Relaxed structures from a DFT study of these cases:
- Cu in place of one Ta atom 1.3 Å below the Al-terminated Al3Ta(110) surface
- Cu in place of one Ta atom 4.0 Å below the Al-terminated Al3Ta(110) surface

They can include metastable forms, forms that only their symmetry keeps from distorting, and reference structures, such as a clean host or a free molecule. Many lattices were held, and may come from another functional. Learned potentials proposed many of the starting structures, and made any amorphous part.

A slab (42 Al, 1 Cu and 11 Ta atoms), relaxed in rev-vdW-DF2 with the first 18 atoms held:
54
Lattice="8.5481 0 0 -4.2741 8.1571 0 0 0 24.4" pbc="T T F"
Al 2.137 1.359 5.5
Al 6.411 1.359 5.5
Al -2.137 4.079 5.5
Al 2.137 4.079 5.5
Al -2.137 6.798 5.5
Al 2.137 6.798 5.5
Ta 0 0 6.859
Al 4.274 0 6.859
Al 0 2.719 6.859
Ta 4.274 2.719 6.859
Ta 0 5.438 6.859
Al 4.274 5.438 6.859
Al 2.137 1.359 8.219
Al 6.411 1.359 8.219
Al -2.137 4.079 8.219
Al 2.137 4.079 8.219
Al -2.137 6.798 8.219
Al 2.137 6.798 8.219
Ta 4.274 0.008 9.598
Ta 0 2.711 9.598
Al 4.274 2.726 9.58
Al 0 5.438 9.6
Ta 4.274 5.438 9.624
Al 4.274 8.15 9.58
Al 2.137 1.36 10.938
Al 6.411 1.359 10.937
Al 2.146 4.084 10.947
Al 6.401 4.084 10.947
Al -2.147 6.792 10.947
Al 2.147 6.792 10.947
Al 4.274 0.005 12.306
Al -0.001 2.713 12.305
Ta 4.274 2.731 12.279
Ta 0 5.438 12.332
Ta 4.274 8.145 12.279
Al 4.274 5.438 12.496
Al 2.136 1.36 13.619
Al 6.41 1.36 13.618
Al 2.135 4.054 13.661
Al 6.412 4.054 13.661
Al -2.137 6.823 13.661
Al 2.136 6.823 13.661
Ta 4.273 0.007 14.998
Ta -0.001 2.713 14.998
Al 4.273 2.856 15.168
Al -0.002 5.438 15.208
Al 4.273 8.02 15.169
Cu 4.272 5.438 16.087
Al 2.136 1.36 16.241
Al 6.411 1.36 16.24
Al -2.074 4.094 16.418
Al 2.071 4.094 16.418
Al -2.073 6.783 16.419
Al 2.072 6.783 16.418

A slab (42 Al, 1 Cu and 11 Ta atoms), relaxed in rev-vdW-DF2 with the first 18 atoms held:
54
Lattice="8.5481 0 0 -4.2741 8.1571 0 0 0 24.4" pbc="T T F"
Al 2.137 1.359 5.5
Al 6.411 1.359 5.5
Al -2.137 4.079 5.5
Al 2.137 4.079 5.5
Al -2.137 6.798 5.5
Al 2.137 6.798 5.5
Ta 0 0 6.859
Al 4.274 0 6.859
Al 0 2.719 6.859
Ta 4.274 2.719 6.859
Ta 0 5.438 6.859
Al 4.274 5.438 6.859
Al 2.137 1.359 8.219
Al 6.411 1.359 8.219
Al -2.137 4.079 8.219
Al 2.137 4.079 8.219
Al -2.137 6.798 8.219
Al 2.137 6.798 8.219
Ta 4.274 0 9.644
Ta 0 2.71 9.611
Al 4.274 2.723 9.584
Al 0 5.434 9.584
Ta 4.274 5.447 9.611
Al 0 0 9.686
Al 2.127 1.373 10.935
Al 6.421 1.373 10.935
Al -2.137 4.078 10.948
Al 2.137 4.079 10.948
Al -2.147 6.784 10.935
Al 2.147 6.784 10.935
Al 4.274 0 12.328
Al -0.001 2.641 12.321
Ta 4.274 2.697 12.305
Ta 0 5.46 12.304
Al 4.273 5.516 12.321
Cu 0 0 12.895
Al -2.138 4.078 13.641
Al 2.136 4.079 13.641
Al 2.143 1.368 13.686
Al 6.404 1.368 13.686
Al -2.131 6.789 13.686
Al 2.13 6.789 13.686
Ta 4.273 0 15
Ta 0 2.717 15.036
Ta 4.274 5.44 15.036
Al 4.273 2.733 15.238
Al -0.001 5.424 15.239
Al 0 0 15.504
Al 2.163 1.364 16.322
Al 6.384 1.364 16.322
Al 2.136 4.079 16.286
Al 6.41 4.078 16.285
Al -2.111 6.792 16.322
Al 2.111 6.792 16.322
